Relaxed structures from a DFT study of the gas-phase reaction HfCpCl3 + SiH3NHSiH3 → Hf(N(SiH3)2)Cl3 + CpH; second reactant: a molecular model of an imide bridge, surface modeled: silicon nitride

They can include metastable forms and fragments. Learned potentials proposed many of the starting structures.

The reactants' complex (5 C, 3 Cl, 12 H, 1 Hf, 1 N and 2 Si atoms, singlet), relaxed in ωB97X-D3(BJ):
24
pbc="F F F"
Hf 0.824 0.455 0.424
C 0.27 0.097 -1.984
H -0.766 -0.04 -2.293
C 0.962 1.334 -1.915
H 0.539 2.316 -2.119
C 2.28 1.074 -1.478
H 3.047 1.821 -1.276
C 2.413 -0.328 -1.29
H 3.299 -0.844 -0.92
C 1.176 -0.932 -1.615
H 0.951 -1.994 -1.548
Cl 2.709 1.03 1.755
Cl 0.71 -1.797 1.405
Cl -0.179 2.683 0.663
Si -2.156 -1.541 0.149
H -1.335 -2.147 -0.916
H -2.341 -2.458 1.288
H -3.483 -1.199 -0.433
N -1.5 0.018 0.701
H -1.965 0.799 0.245
Si -1.408 0.345 2.45
H -1.789 -0.864 3.205
H 0.018 0.681 2.719
H -2.277 1.491 2.783
